Relaxed crystal structures

Cd2ZnTe3 (Imm2), relaxed in r2SCAN:
{"group": "Imm2", "cell": {"a": 4.517, "b": 13.591, "c": 6.425}, "sites": [["Zn", "2a", 0, 0, 0], ["Cd", "4d", 0, 0.3362, 0.0007], ["Te", "2b", 0, 0.5, 0.2741], ["Te", "4d", 0, 0.1595, 0.2364]]}
